Relaxed structures from a DFT study of these cases:
- the reaction O-H* + Ti(NMe2)4 → O-Ti(NMe2)3* + HNMe2 (Ti(NMe2)4 = tetrakis(dimethylamido)titanium) on amorphous SiO2 with 4.1 OH per nm²
- tetrakis(dimethylamido)titanium adsorbed on amorphous SiO2 with 4.1 OH per nm²

They can include metastable forms and reference structures, such as a clean host or a free molecule. Learned potentials proposed many of the starting structures, and made any amorphous part.

A slab (C8H36N4O60Si29Ti), relaxed in r2SCAN+rVV10 with the first 34 atoms held:
138
Lattice="12.0481 0 0 -0.1842 12.0409 0 0 0 32.5" pbc="T T F"
H 6.495 8.504 6
H 1.397 2.37 6.221
H 5.891 4.253 6.189
H 11.44 11.547 6.236
O 0.269 11.59 6.618
O 0.771 2.226 6.933
O 8.161 3.645 7.092
H 10.634 4.226 7.212
Si 6.606 3.958 7.436
Si 6.571 8.685 7.449
Si 0.771 0.764 7.654
O 7.192 10.182 7.744
H 2.94 4.14 7.884
Si 9.444 3.98 8.027
O 5.941 2.668 8.148
O 7.549 7.546 8.092
O 5.076 8.57 8.086
O 2.237 0.405 8.21
O 6.488 5.182 8.481
O 9.145 0.083 8.704
O 11.695 0.874 8.784
O 9.067 5.368 8.81
O 3.884 10.753 8.875
O 9.703 2.679 8.951
Si 7.654 6.183 8.968
Si 7.948 10.878 9
Si 3.326 0.06 9.346
Si 10.2 1.178 9.301
Si 4.285 9.267 9.312
O 8.806 9.659 9.647
O 2.968 8.441 9.835
O 6.863 11.426 10.101
O 5.329 9.28 10.562
O 2.308 11.819 10.685
Si 3.011 4.285 9.328
O 2.999 5.88 9.466
O 4.473 1.162 9.661
Si 5.368 2.513 9.67
O 4.381 3.742 9.992
O 1.798 3.56 10.131
O 7.32 6.417 10.536
Si 2.842 7.02 10.567
O 6.535 2.616 10.806
O 10.356 1.097 10.903
Si 9.199 9.467 11.212
O 1.387 6.807 11.258
O 10.688 9.987 11.484
O 11.735 3.271 11.583
O 4.126 7.026 11.574
Si 1.305 3.307 11.656
O 9.002 7.954 11.713
Si 7.109 11.485 11.705
O 9.046 3.172 11.791
Si 10.455 2.35 11.937
Si 4.961 8.394 11.907
O 7.966 0.854 12.047
Si 7.611 2.428 12.011
Si 7.659 7.075 11.967
Si 2.008 0.278 12.142
O 8.172 10.348 12.098
O 1.955 1.914 12.221
O 0.335 11.777 12.386
O 6.403 7.981 12.495
O 1.737 4.592 12.586
Si 1.185 6.129 12.723
O 5.865 11.319 12.728
O 3.972 9.256 12.846
Si 11.405 10.576 12.809
O 7.956 6.038 13.164
O 2.772 11.628 13.269
O 10.715 1.81 13.427
O 11.746 6.101 13.371
O 0.199 9.319 13.384
O 7.107 2.756 13.514
O 1.971 7.2 13.678
O 10.303 11.219 13.826
Si 3.372 10.275 13.95
Si 1.165 8.458 14.361
Si 5.957 11.27 14.377
Si 10.292 0.669 14.503
H 0.688 3.329 14.549
H 8.017 10.392 14.484
Si 8.294 6.412 14.722
O 9.751 7.143 14.752
O 8.745 0.997 14.857
Si 7.36 1.865 14.875
H 2.392 2.995 14.914
Si 11.243 6.549 14.878
O 2.281 9.502 14.876
O 7.139 10.261 14.862
O 4.574 10.669 14.94
O 6.218 0.723 14.956
H 7.05 8.254 15.152
C 1.381 3.007 15.333
O 7.163 7.326 15.403
O 0.189 7.73 15.436
H 2.14 5.578 15.545
H 1.105 1.976 15.58
O 8.438 5.04 15.592
O 11.238 0.648 15.785
H 9.363 4.876 15.857
O 11.181 5.283 15.878
H 7.54 3.703 16.063
O 7.208 2.787 16.174
H -0.05 4.727 16.171
H 3.512 1.732 16.475
N 1.296 3.884 16.508
H 3.296 4.613 16.461
C 2.263 4.981 16.456
H 11.241 1.279 16.569
H 3.403 0.056 17.029
H 2.123 5.642 17.312
C 3.498 1.097 17.361
H 9.293 2.41 17.657
H 10.362 3.815 17.651
H 4.47 1.202 17.859
N 11.319 1.991 18.108
Ti 1.08 2.785 18.108
N 2.413 1.465 18.248
C 10.155 2.871 18.157
H 10.134 0.265 18.383
H 11.856 0.036 18.68
C 11.032 0.739 18.801
H 11.753 5.145 18.778
H 9.856 3.096 19.19
H 2.022 11.65 19.242
C 2.376 0.672 19.46
N 1.309 4.007 19.54
C 0.402 5.135 19.62
H 0.954 6.084 19.596
H 10.852 0.899 19.873
H 3.321 0.754 20.014
H 1.573 1.009 20.124
H 2.978 3.181 20.498
H 2.897 4.948 20.549
H 11.858 5.118 20.546
C 2.299 4.027 20.592
H 1.83 3.989 21.586

A slab (C8H36N4O60Si29Ti), relaxed in r2SCAN+rVV10 with the first 34 atoms held:
138
Lattice="12.0481 0 0 -0.1842 12.0409 0 0 0 32.5" pbc="T T F"
H 6.495 8.504 6
H 1.397 2.37 6.221
H 5.891 4.253 6.189
H 11.44 11.547 6.236
O 0.269 11.59 6.618
O 0.771 2.226 6.933
O 8.161 3.645 7.092
H 10.634 4.226 7.212
Si 6.606 3.958 7.436
Si 6.571 8.685 7.449
Si 0.771 0.764 7.654
O 7.192 10.182 7.744
H 2.94 4.14 7.884
Si 9.444 3.98 8.027
O 5.941 2.668 8.148
O 7.549 7.546 8.092
O 5.076 8.57 8.086
O 2.237 0.405 8.21
O 6.488 5.182 8.481
O 9.145 0.083 8.704
O 11.695 0.874 8.784
O 9.067 5.368 8.81
O 3.884 10.753 8.875
O 9.703 2.679 8.951
Si 7.654 6.183 8.968
Si 7.948 10.878 9
Si 3.326 0.06 9.346
Si 10.2 1.178 9.301
Si 4.285 9.267 9.312
O 8.806 9.659 9.647
O 2.968 8.441 9.835
O 6.863 11.426 10.101
O 5.329 9.28 10.562
O 2.308 11.819 10.685
Si 3.022 4.298 9.328
O 3.049 5.895 9.444
O 4.474 1.16 9.662
Si 5.368 2.511 9.668
O 4.384 3.739 9.995
O 1.806 3.612 10.155
O 7.313 6.416 10.535
Si 2.862 7.014 10.561
O 6.537 2.617 10.799
O 10.355 1.102 10.904
O 1.417 6.766 11.247
Si 9.188 9.463 11.215
O 11.728 3.28 11.549
O 10.672 9.995 11.493
O 4.139 7.029 11.577
Si 1.294 3.323 11.666
O 8.995 7.951 11.706
Si 7.109 11.494 11.704
O 9.045 3.179 11.795
Si 10.457 2.365 11.924
Si 4.97 8.397 11.91
O 7.981 0.86 12.025
Si 7.611 2.431 12.002
Si 7.659 7.064 11.97
Si 1.995 0.283 12.132
O 8.163 10.349 12.107
O 1.945 1.919 12.205
O 0.317 11.794 12.365
O 6.41 7.985 12.501
O 1.69 4.576 12.65
Si 1.162 6.132 12.726
O 5.865 11.357 12.734
Si 11.419 10.572 12.801
O 3.989 9.26 12.858
O 7.94 6.021 13.161
O 11.706 6.211 13.288
O 2.747 11.619 13.263
O 10.745 1.821 13.414
O 0.242 9.334 13.353
O 7.091 2.747 13.501
O 1.978 7.186 13.681
O 10.348 11.211 13.868
H 4.162 5.64 13.961
Si 3.363 10.275 13.95
H 4.282 3.92 14.385
Si 1.159 8.441 14.354
H 7.966 10.331 14.404
Si 5.948 11.297 14.383
Si 10.285 0.687 14.458
H 3.061 1.934 14.596
C 4.481 4.932 14.735
Si 8.333 6.4 14.716
O 9.727 7.239 14.672
O 8.733 0.96 14.786
Si 11.198 6.548 14.844
Si 7.375 1.877 14.87
H 5.563 5.04 14.863
O 2.282 9.488 14.879
O 7.118 10.272 14.862
O 4.556 10.706 14.939
O 6.218 0.745 14.986
H 1.989 3.28 14.998
H 7.031 8.188 15.159
H 1.44 1.627 15.279
C 2.318 2.282 15.321
O 7.161 7.266 15.422
O 0.163 7.748 15.417
O 8.581 5.044 15.573
O 11.207 0.857 15.79
H 9.581 4.955 15.758
O 11.149 5.27 15.756
H 3.524 7.27 15.765
H 7.734 3.71 16.028
N 3.797 5.188 15.987
O 7.315 2.823 16.152
H 11.232 0.102 16.381
H 4.106 0.634 16.482
C 3.976 6.553 16.459
H 5.039 6.8 16.555
N 2.881 2.326 16.661
H 0.343 4.873 16.701
C 3.334 1.044 17.14
H 2.506 0.321 17.172
Ti 2.928 4.095 17.232
H 3.505 6.693 17.44
H 0.129 2.686 17.582
N 0.881 4.657 17.593
H 1.236 6.719 17.849
H 3.755 1.138 18.141
C 0.069 3.581 18.201
H 11.072 3.898 18.253
H 5.443 5.476 18.446
C 0.761 5.897 18.384
H 11.754 6.152 18.521
N 3.856 4.177 18.875
H 0.421 3.359 19.209
C 5.058 4.877 19.27
H 1.236 5.773 19.359
H 2.501 2.718 19.559
H 5.841 4.165 19.56
C 3.353 3.305 19.917
H 4.873 5.538 20.129
H 4.123 2.595 20.247
H 3.022 3.872 20.799

A slab (C8H36N4O60Si29Ti), relaxed in r2SCAN+rVV10 with the first 34 atoms held:
138
Lattice="12.0481 0 0 -0.1842 12.0409 0 0 0 32.5" pbc="T T F"
H 6.495 8.504 6
H 1.397 2.37 6.221
H 5.891 4.253 6.189
H 11.44 11.547 6.236
O 0.269 11.59 6.618
O 0.771 2.226 6.933
O 8.161 3.645 7.092
H 10.634 4.226 7.212
Si 6.606 3.958 7.436
Si 6.571 8.685 7.449
Si 0.771 0.764 7.654
O 7.192 10.182 7.744
H 2.94 4.14 7.884
Si 9.444 3.98 8.027
O 5.941 2.668 8.148
O 7.549 7.546 8.092
O 5.076 8.57 8.086
O 2.237 0.405 8.21
O 6.488 5.182 8.481
O 9.145 0.083 8.704
O 11.695 0.874 8.784
O 9.067 5.368 8.81
O 3.884 10.753 8.875
O 9.703 2.679 8.951
Si 7.654 6.183 8.968
Si 7.948 10.878 9
Si 3.326 0.06 9.346
Si 10.2 1.178 9.301
Si 4.285 9.267 9.312
O 8.806 9.659 9.647
O 2.968 8.441 9.835
O 6.863 11.426 10.101
O 5.329 9.28 10.562
O 2.308 11.819 10.685
Si 3.014 4.296 9.327
O 3.008 5.892 9.463
O 4.471 1.164 9.66
Si 5.365 2.516 9.672
O 4.381 3.747 9.989
O 1.798 3.592 10.137
O 7.316 6.418 10.535
Si 2.846 7.022 10.573
O 6.519 2.622 10.824
O 10.347 1.095 10.902
Si 9.193 9.47 11.215
O 1.399 6.797 11.276
O 11.712 3.294 11.524
O 10.679 9.987 11.509
Si 1.279 3.314 11.647
O 4.128 7.03 11.581
O 8.994 7.958 11.712
Si 7.106 11.492 11.704
O 9.036 3.183 11.766
Si 10.447 2.371 11.905
Si 4.958 8.402 11.912
O 7.961 0.861 12.047
Si 7.609 2.436 12.018
Si 7.651 7.079 11.964
Si 1.999 0.28 12.136
O 8.177 10.361 12.103
O 1.91 1.91 12.188
O 0.329 11.769 12.372
O 6.401 7.991 12.494
O 1.679 4.575 12.622
Si 1.173 6.125 12.741
O 5.862 11.32 12.722
O 3.966 9.263 12.847
Si 11.42 10.567 12.821
O 7.947 6.044 13.162
O 2.758 11.63 13.267
O 10.734 1.839 13.393
O 11.72 6.14 13.364
O 0.219 9.309 13.382
O 7.161 2.765 13.539
H 4.307 2.482 13.552
H 5.365 4.726 13.646
O 1.967 7.175 13.711
O 10.363 11.226 13.888
Si 3.37 10.286 13.953
H 2.822 3.049 14.326
H 3.846 5.354 14.295
Si 1.179 8.453 14.374
Si 5.964 11.27 14.373
Si 10.332 0.713 14.473
C 3.838 2.686 14.53
H 8.016 10.384 14.471
C 4.8 4.884 14.578
Si 8.261 6.44 14.72
O 8.786 0.972 14.846
O 9.72 7.176 14.751
O 7.138 10.241 14.845
O 6.271 0.714 14.95
Si 7.404 1.855 14.886
Si 11.213 6.601 14.86
O 2.287 9.504 14.883
O 4.576 10.687 14.934
H 3.762 1.736 15.063
H 7.058 8.321 15.138
H 5.35 5.6 15.194
N 4.601 3.644 15.29
O 7.143 7.384 15.374
O 0.171 7.753 15.442
O 8.388 5.072 15.593
O 11.324 0.959 15.728
H 2.331 4.611 15.91
H 9.289 4.919 15.925
O 11.118 5.328 15.868
H 7.565 3.701 16.086
O 7.327 2.755 16.218
H 11.902 4.867 16.188
H 11.32 0.348 16.466
H 1.162 3.851 17.023
C 2.057 4.51 16.962
H 3.589 11.924 17.122
Ti 4.906 3.387 17.165
H 1.751 5.504 17.336
H 2.821 1.35 17.439
H 4.649 6.242 17.642
N 3.142 3.964 17.719
H 5.993 11.935 17.657
C 3.673 0.759 17.781
N 4.88 1.558 17.78
H 6.324 6.78 17.818
N 6.027 4.701 18.024
C 5.576 6.069 18.192
C 6.002 0.793 18.271
H 6.92 1.381 18.258
H 8.063 5.118 18.399
H 7.581 3.433 18.653
H 3.444 0.38 18.789
C 7.249 4.467 18.756
C 2.829 3.89 19.13
H 5.832 0.448 19.302
H 1.957 3.244 19.32
H 5.39 6.304 19.252
H 2.598 4.882 19.549
H 3.673 3.479 19.687
H 7.121 4.675 19.83

A slab (C8H36N4O60Si29Ti), relaxed in r2SCAN+rVV10 with the first 34 atoms held:
138
Lattice="12.0481 0 0 -0.1842 12.0409 0 0 0 32.5" pbc="T T F"
H 6.495 8.504 6
H 1.397 2.37 6.221
H 5.891 4.253 6.189
H 11.44 11.547 6.236
O 0.269 11.59 6.618
O 0.771 2.226 6.933
O 8.161 3.645 7.092
H 10.634 4.226 7.212
Si 6.606 3.958 7.436
Si 6.571 8.685 7.449
Si 0.771 0.764 7.654
O 7.192 10.182 7.744
H 2.94 4.14 7.884
Si 9.444 3.98 8.027
O 5.941 2.668 8.148
O 7.549 7.546 8.092
O 5.076 8.57 8.086
O 2.237 0.405 8.21
O 6.488 5.182 8.481
O 9.145 0.083 8.704
O 11.695 0.874 8.784
O 9.067 5.368 8.81
O 3.884 10.753 8.875
O 9.703 2.679 8.951
Si 7.654 6.183 8.968
Si 7.948 10.878 9
Si 3.326 0.06 9.346
Si 10.2 1.178 9.301
Si 4.285 9.267 9.312
O 8.806 9.659 9.647
O 2.968 8.441 9.835
O 6.863 11.426 10.101
O 5.329 9.28 10.562
O 2.308 11.819 10.685
Si 3.01 4.294 9.33
O 2.998 5.889 9.469
O 4.472 1.165 9.662
Si 5.365 2.518 9.672
O 4.38 3.748 9.988
O 1.8 3.584 10.148
O 7.313 6.418 10.534
Si 2.845 7.023 10.577
O 6.521 2.633 10.822
O 10.345 1.087 10.901
Si 9.199 9.467 11.213
O 1.402 6.804 11.287
O 10.694 9.969 11.487
O 11.722 3.268 11.551
O 4.129 7.031 11.582
Si 1.289 3.307 11.662
O 8.992 7.955 11.713
Si 7.111 11.488 11.705
O 9.045 3.177 11.781
Si 10.449 2.35 11.92
Si 4.956 8.405 11.912
O 7.958 0.864 12.035
Si 7.61 2.437 12.015
Si 7.645 7.082 11.963
Si 2.009 0.281 12.14
O 8.192 10.367 12.101
O 1.942 1.914 12.213
O 0.335 11.775 12.353
O 6.402 8.002 12.49
O 1.677 4.576 12.63
Si 1.167 6.123 12.745
O 5.87 11.319 12.731
Si 11.449 10.548 12.79
O 3.965 9.263 12.851
O 7.917 6.045 13.166
O 11.702 6.154 13.345
O 0.273 9.298 13.328
O 2.759 11.625 13.273
O 10.723 1.801 13.406
O 7.158 2.756 13.54
O 1.966 7.152 13.733
O 10.397 11.181 13.869
Si 3.37 10.281 13.96
H 4.23 2.526 14.163
H 5.481 4.636 14.229
H 3.928 5.462 14.422
Si 1.185 8.449 14.368
Si 5.958 11.281 14.382
Si 10.329 0.644 14.466
H 2.661 3.225 14.577
H 8.033 10.464 14.599
Si 8.221 6.478 14.718
O 9.693 7.187 14.721
O 8.769 0.884 14.795
Si 11.187 6.623 14.834
Si 7.434 1.831 14.873
O 2.295 9.49 14.892
O 7.131 10.262 14.874
O 4.573 10.69 14.94
O 6.252 0.732 14.954
C 3.604 2.857 15.007
C 4.746 4.975 14.975
H 7.059 8.396 15.106
O 7.115 7.455 15.34
O 0.14 7.778 15.418
H 3.38 1.983 15.622
O 8.303 5.14 15.638
H 5.221 5.74 15.594
O 11.264 0.724 15.781
N 4.263 3.879 15.788
O 11.138 5.346 15.85
H 9.19 4.958 15.98
H 7.46 3.669 16.136
O 7.467 2.698 16.212
H 2.09 5.489 16.336
H 11.152 1.461 16.383
H 11.909 5.199 16.41
H 2.308 6.968 17.29
C 2.077 5.892 17.353
H 4.334 0.377 17.49
H 5.658 1.546 17.463
Ti 4.38 3.928 17.697
H 1.051 5.839 17.767
H 5.496 6.615 17.84
H 7.234 6.324 17.906
C 4.833 1.165 18.073
N 3.005 5.177 18.181
N 3.92 2.234 18.422
N 6.029 4.653 18.387
C 6.277 6.08 18.386
H 2.207 1.033 18.682
H 8.045 4.097 18.687
H 5.269 0.694 18.967
H 6.853 2.867 19.119
C 7.045 3.94 19.123
C 2.802 1.79 19.215
H 6.307 6.482 19.411
H 2.151 2.632 19.452
C 2.998 5.652 19.549
H 3.223 6.728 19.61
H 2.019 5.494 20.027
H 3.747 5.121 20.142
H 3.133 1.333 20.159
H 7.096 4.275 20.171

A slab (C8H36N4O60Si29Ti), relaxed in r2SCAN+rVV10 with the first 34 atoms held:
138
Lattice="12.0481 0 0 -0.1842 12.0409 0 0 0 32.5" pbc="T T F"
H 6.495 8.504 6
H 1.397 2.37 6.221
H 5.891 4.253 6.189
H 11.44 11.547 6.236
O 0.269 11.59 6.618
O 0.771 2.226 6.933
O 8.161 3.645 7.092
H 10.634 4.226 7.212
Si 6.606 3.958 7.436
Si 6.571 8.685 7.449
Si 0.771 0.764 7.654
O 7.192 10.182 7.744
H 2.94 4.14 7.884
Si 9.444 3.98 8.027
O 5.941 2.668 8.148
O 7.549 7.546 8.092
O 5.076 8.57 8.086
O 2.237 0.405 8.21
O 6.488 5.182 8.481
O 9.145 0.083 8.704
O 11.695 0.874 8.784
O 9.067 5.368 8.81
O 3.884 10.753 8.875
O 9.703 2.679 8.951
Si 7.654 6.183 8.968
Si 7.948 10.878 9
Si 3.326 0.06 9.346
Si 10.2 1.178 9.301
Si 4.285 9.267 9.312
O 8.806 9.659 9.647
O 2.968 8.441 9.835
O 6.863 11.426 10.101
O 5.329 9.28 10.562
O 2.308 11.819 10.685
Si 3.024 4.299 9.328
O 3.05 5.896 9.444
O 4.473 1.161 9.662
Si 5.368 2.511 9.668
O 4.385 3.739 9.996
O 1.808 3.614 10.157
O 7.313 6.416 10.535
Si 2.861 7.015 10.562
O 6.537 2.616 10.801
O 10.354 1.1 10.903
O 1.418 6.765 11.249
Si 9.188 9.462 11.215
O 11.729 3.278 11.548
O 10.672 9.994 11.492
O 4.139 7.029 11.578
Si 1.295 3.323 11.668
O 8.995 7.95 11.706
Si 7.109 11.494 11.704
O 9.046 3.178 11.793
Si 10.458 2.363 11.924
Si 4.971 8.397 11.91
O 7.982 0.859 12.027
Si 7.613 2.43 12.002
Si 7.659 7.064 11.971
Si 1.995 0.283 12.132
O 8.164 10.348 12.107
O 1.948 1.919 12.208
O 0.316 11.797 12.362
O 6.41 7.984 12.5
O 1.686 4.576 12.653
Si 1.16 6.132 12.727
O 5.865 11.356 12.732
Si 11.42 10.573 12.798
O 3.989 9.26 12.859
O 7.94 6.022 13.162
O 11.704 6.215 13.29
O 0.248 9.339 13.349
O 2.745 11.617 13.262
O 10.743 1.821 13.414
O 7.095 2.748 13.502
O 1.976 7.186 13.682
H 4.171 5.602 13.888
O 10.35 11.21 13.867
Si 3.363 10.274 13.951
H 4.291 3.884 14.318
Si 1.159 8.443 14.352
H 7.964 10.328 14.401
Si 5.948 11.298 14.381
Si 10.288 0.685 14.459
H 3.102 1.875 14.599
C 4.492 4.898 14.664
Si 8.332 6.402 14.717
O 9.725 7.244 14.673
O 8.737 0.962 14.792
H 5.575 5.004 14.787
Si 11.197 6.552 14.846
Si 7.378 1.877 14.871
O 2.283 9.488 14.88
O 7.116 10.269 14.858
O 4.556 10.708 14.938
O 6.222 0.745 14.984
H 2.023 3.224 14.975
H 7.034 8.192 15.164
H 1.482 1.573 15.286
C 2.357 2.234 15.317
O 7.16 7.268 15.421
O 0.16 7.756 15.416
O 8.58 5.049 15.577
H 3.525 7.237 15.693
O 11.215 0.844 15.789
H 9.581 4.96 15.763
O 11.149 5.276 15.759
N 3.813 5.157 15.917
H 7.734 3.711 16.029
O 7.314 2.824 16.153
H 11.293 0.06 16.337
C 3.985 6.525 16.385
H 4.153 0.615 16.515
H 5.047 6.778 16.479
N 2.92 2.306 16.655
H 0.369 4.869 16.687
H 2.55 0.31 17.201
C 3.376 1.035 17.161
Ti 2.963 4.087 17.191
H 3.516 6.662 17.369
H 0.157 2.668 17.519
N 0.911 4.637 17.569
H 1.269 6.693 17.871
H 3.789 1.149 18.163
C 0.104 3.547 18.159
H 11.108 3.863 18.229
H 5.525 5.46 18.312
C 0.791 5.861 18.387
H 11.784 6.114 18.527
N 3.928 4.198 18.81
H 0.466 3.3 19.158
C 5.154 4.882 19.157
H 5.933 4.161 19.435
H 1.262 5.714 19.36
H 2.561 2.783 19.562
C 3.436 3.358 19.883
H 5.007 5.56 20.009
H 4.198 2.636 20.207
H 3.143 3.951 20.762

A slab (H12O60Si29), relaxed in r2SCAN+rVV10 with the first 34 atoms held:
101
Lattice="12.0481 0 0 -0.1842 12.0409 0 0 0 32.5" pbc="T T F"
H 6.495 8.504 6
H 1.397 2.37 6.221
H 5.891 4.253 6.189
H 11.44 11.547 6.236
O 0.269 11.59 6.618
O 0.771 2.226 6.933
O 8.161 3.645 7.092
H 10.634 4.226 7.212
Si 6.606 3.958 7.436
Si 6.571 8.685 7.449
Si 0.771 0.764 7.654
O 7.192 10.182 7.744
H 2.94 4.14 7.884
Si 9.444 3.98 8.027
O 5.941 2.668 8.148
O 7.549 7.546 8.092
O 5.076 8.57 8.086
O 2.237 0.405 8.21
O 6.488 5.182 8.481
O 9.145 0.083 8.704
O 11.695 0.874 8.784
O 9.067 5.368 8.81
O 3.884 10.753 8.875
O 9.703 2.679 8.951
Si 7.654 6.183 8.968
Si 7.948 10.878 9
Si 3.326 0.06 9.346
Si 10.2 1.178 9.301
Si 4.285 9.267 9.312
O 8.806 9.659 9.647
O 2.968 8.441 9.835
O 6.863 11.426 10.101
O 5.329 9.28 10.562
O 2.308 11.819 10.685
Si 3.01 4.297 9.331
O 3.007 5.892 9.459
O 4.473 1.164 9.661
Si 5.362 2.517 9.668
O 4.382 3.749 9.987
O 1.805 3.59 10.156
O 7.315 6.427 10.531
Si 2.849 7.02 10.575
O 6.524 2.623 10.815
O 10.336 1.089 10.903
Si 9.201 9.468 11.212
O 1.411 6.788 11.287
O 10.686 9.997 11.486
O 11.731 3.261 11.552
O 4.141 7.025 11.571
Si 1.3 3.313 11.675
O 8.998 7.959 11.714
Si 7.105 11.483 11.702
O 9.042 3.174 11.775
Si 10.453 2.355 11.918
Si 4.962 8.397 11.91
Si 7.609 2.437 12.006
Si 7.656 7.077 11.965
Si 2.011 0.286 12.14
O 7.941 0.859 12.067
O 8.189 10.365 12.106
O 1.959 1.918 12.218
O 0.329 11.799 12.365
O 6.41 7.997 12.495
O 1.688 4.574 12.644
O 5.859 11.29 12.714
Si 1.171 6.123 12.757
O 3.965 9.251 12.848
Si 11.441 10.568 12.794
O 7.939 6.02 13.141
O 11.71 6.171 13.345
O 0.267 9.323 13.324
O 2.761 11.619 13.267
O 10.71 1.814 13.408
O 7.144 2.764 13.533
O 1.973 7.171 13.723
O 10.381 11.2 13.879
Si 3.36 10.268 13.954
Si 1.17 8.449 14.36
H 7.971 10.259 14.357
Si 5.954 11.224 14.36
Si 10.335 0.674 14.48
Si 8.273 6.372 14.712
O 9.696 7.168 14.726
Si 7.398 1.806 14.828
O 7.135 10.216 14.838
O 6.254 0.683 14.932
O 8.785 0.963 14.863
Si 11.2 6.596 14.862
O 2.275 9.502 14.887
O 4.567 10.667 14.937
H 6.993 8.179 15.181
O 7.111 7.245 15.402
O 0.128 7.798 15.409
O 8.56 5.022 15.544
O 11.264 0.88 15.784
H 7.9 4.349 15.78
O 11.308 5.352 15.877
H 10.467 4.889 16.004
O 7.253 2.812 16.099
H 11.625 0.115 16.231
H 7.242 2.438 16.982

A slab (C6H29N3O60Si29Ti), relaxed in r2SCAN+rVV10 with the first 34 atoms held:
128
Lattice="12.0481 0 0 -0.1842 12.0409 0 0 0 32.5" pbc="T T F"
H 6.495 8.504 6
H 1.397 2.37 6.221
H 5.891 4.253 6.189
H 11.44 11.547 6.236
O 0.269 11.59 6.618
O 0.771 2.226 6.933
O 8.161 3.645 7.092
H 10.634 4.226 7.212
Si 6.606 3.958 7.436
Si 6.571 8.685 7.449
Si 0.771 0.764 7.654
O 7.192 10.182 7.744
H 2.94 4.14 7.884
Si 9.444 3.98 8.027
O 5.941 2.668 8.148
O 7.549 7.546 8.092
O 5.076 8.57 8.086
O 2.237 0.405 8.21
O 6.488 5.182 8.481
O 9.145 0.083 8.704
O 11.695 0.874 8.784
O 9.067 5.368 8.81
O 3.884 10.753 8.875
O 9.703 2.679 8.951
Si 7.654 6.183 8.968
Si 7.948 10.878 9
Si 3.326 0.06 9.346
Si 10.2 1.178 9.301
Si 4.285 9.267 9.312
O 8.806 9.659 9.647
O 2.968 8.441 9.835
O 6.863 11.426 10.101
O 5.329 9.28 10.562
O 2.308 11.819 10.685
Si 3.023 4.291 9.322
O 3.052 5.887 9.45
O 4.475 1.16 9.661
Si 5.365 2.512 9.665
O 4.38 3.737 9.996
O 1.802 3.576 10.114
O 7.347 6.416 10.547
Si 2.857 7.016 10.554
O 6.536 2.641 10.789
O 10.372 1.104 10.899
O 1.394 6.773 11.209
Si 9.159 9.481 11.226
O 11.746 3.283 11.549
O 10.636 10.037 11.485
Si 1.313 3.305 11.636
O 4.115 7.045 11.591
O 9.063 3.206 11.74
O 9.005 7.968 11.735
Si 7.094 11.52 11.711
Si 10.463 2.377 11.901
Si 4.974 8.399 11.922
O 8.006 0.88 11.966
Si 7.637 2.448 11.962
Si 7.688 7.054 11.997
Si 1.98 0.285 12.121
O 8.117 10.348 12.116
O 1.958 1.917 12.203
O 0.294 11.812 12.319
O 6.403 7.938 12.514
O 1.745 4.571 12.58
Si 1.167 6.098 12.666
Si 11.419 10.584 12.779
O 5.852 11.467 12.758
O 4.036 9.276 12.904
O 8.014 6.015 13.185
O 11.703 6.065 13.242
H 4.884 4.312 13.34
O 0.225 9.319 13.293
O 2.693 11.598 13.251
O 10.701 1.848 13.404
O 7.158 2.76 13.475
O 1.923 7.166 13.65
H 3.695 5.522 13.874
O 10.414 11.216 13.898
Si 3.322 10.281 13.96
C 4.637 5.035 14.13
H 5.413 5.806 14.118
Si 1.101 8.421 14.317
Si 10.293 0.687 14.444
Si 5.866 11.424 14.416
O 8.702 0.8 14.691
H 7.894 10.508 14.691
Si 7.469 1.873 14.822
H 3.828 2.544 14.75
Si 8.317 6.336 14.78
O 2.229 9.461 14.85
Si 11.445 6.237 14.867
H 7.328 8.419 14.921
O 6.976 10.365 14.945
O 4.461 10.843 14.946
O 6.204 0.873 15.023
O 9.883 6.075 15.109
O 8.139 7.919 15.063
H 2.584 3.703 15.26
O 0.045 7.687 15.315
N 4.558 4.398 15.433
C 3.59 3.327 15.485
H 11.919 4.232 15.747
O 0.23 5.122 15.699
O 7.466 5.36 15.721
O 11.169 1.016 15.766
H 3.524 7.107 15.78
H 7.808 3.811 15.886
H 4.506 8.59 15.892
O 7.761 2.833 16.061
C 4.135 7.718 16.444
H 3.576 2.876 16.477
H 11.017 0.514 16.567
Ti 5.759 5.175 16.643
N 5.233 6.946 16.965
H 3.491 8.101 17.248
H 6.532 8.591 17.238
H 5.765 2.371 17.388
C 6.138 7.726 17.787
H 6.996 7.123 18.106
N 5.655 4.265 18.31
C 5.712 2.816 18.38
H 5.636 8.098 18.691
H 4.815 2.426 18.882
H 6.589 2.473 18.944
C 5.466 4.842 19.624
H 5.388 5.926 19.569
H 4.546 4.46 20.088
H 6.299 4.587 20.296
